Relaxed crystal structures

TiO2 (P6222), relaxed in HSE06:
{"group": "P6_222", "cell": {"a": 5.694, "c": 6.254}, "sites": [["Ti", "3c", 0.5, 0, 0], ["O", "6j", 0.2132, 0.4264, 0.5]]}

Ti2GeO6 (C2), relaxed in HSE06:
{"group": "C2", "cell": {"a": 9.443, "b": 5.612, "c": 6.052, "beta": 91.24}, "sites": [["Ge", "2a", 0, 0.47, 0], ["Ti", "4c", 0.265, 0.2431, 0.3298], ["O", "4c", 0.1305, 0.2907, 0.1199], ["O", "4c", 0.0736, 0.6477, 0.7973], ["O", "4c", 0.2917, 0.5136, 0.4832]]}

Ti2GeO6 (C2), relaxed in HSE06:
{"group": "C2", "cell": {"a": 7.692, "b": 8.785, "c": 5.943, "beta": 100.95}, "sites": [["Ge", "2a", 0, 0.212, 0], ["Ti", "4c", 0.1133, 0.891, 0.785], ["O", "2a", 0, 0.8169, 0], ["O", "2b", 0, 0.8427, 0.5], ["O", "4c", 0.0999, 0.0937, 0.8247], ["O", "4c", 0.1604, 0.3255, 0.1635]]}

Ti2SiO6 (C2), relaxed in HSE06:
{"group": "C2", "cell": {"a": 7.62, "b": 8.366, "c": 5.949, "beta": 102.32}, "sites": [["Si", "2a", 0, 0.21, 0], ["Ti", "4c", 0.1111, 0.8834, 0.789], ["O", "2a", 0, 0.7994, 0], ["O", "2b", 0, 0.8306, 0.5], ["O", "4c", 0.0865, 0.095, 0.8304], ["O", "4c", 0.157, 0.3207, 0.1481]]}

Ti2GeO6 (C2), relaxed in r2SCAN:
{"group": "C2", "cell": {"a": 7.7, "b": 8.778, "c": 5.948, "beta": 100.66}, "sites": [["Ge", "2a", 0, 0.212, 0], ["Ti", "4c", 0.1141, 0.8904, 0.7845], ["O", "2a", 0, 0.815, 0], ["O", "2b", 0, 0.841, 0.5], ["O", "4c", 0.1014, 0.0944, 0.8245], ["O", "4c", 0.1587, 0.3256, 0.1654]]}

Ti2GeO6 (C2), relaxed in HSE06:
{"group": "C2", "cell": {"a": 10.035, "b": 3.818, "c": 6.4, "beta": 91.78}, "sites": [["Ge", "2a", 0, 0, 0], ["Ti", "4c", 0.2614, 0.2495, 0.3155], ["O", "4c", 0.1248, 0.2437, 0.129], ["O", "4c", 0.0798, 0.7641, 0.8068], ["O", "4c", 0.2438, 0.2519, 0.6172]]}

Ti2GeO6 (C2/m), relaxed in HSE06:
{"group": "C2/m", "cell": {"a": 13.945, "b": 2.926, "c": 4.63, "beta": 92.87}, "sites": [["Ge", "2a", 0, 0, 0], ["Ti", "4i", 0.656, 0, 0.5262], ["O", "4i", 0.5623, 0, 0.8208], ["O", "4i", 0.0946, 0, 0.3021], ["O", "4i", 0.2239, 0, 0.7013]]}

Ti2GeO6 (C2), relaxed in HSE06:
{"group": "C2", "cell": {"a": 8.718, "b": 5.817, "c": 5.491, "beta": 105.08}, "sites": [["Ti", "4c", 0.1934, 0, 0.6292], ["Ge", "2a", 0, 0.756, 0], ["O", "4c", 0.0113, 0.9231, 0.7382], ["O", "4c", 0.1693, 0.5849, 0.0759], ["O", "4c", 0.2024, 0.2666, 0.4643]]}

Ti2GeO6 (C2), relaxed in HSE06:
{"group": "C2", "cell": {"a": 9.521, "b": 3.811, "c": 5.789, "beta": 109.45}, "sites": [["Ti", "4c", 0.1825, 0, 0.6314], ["Ge", "2a", 0, 0.2328, 0], ["O", "4c", 0.0084, 0.02, 0.7332], ["O", "4c", 0.1615, 0.4896, 0.0893], ["O", "4c", 0.1917, 0.5059, 0.5768]]}
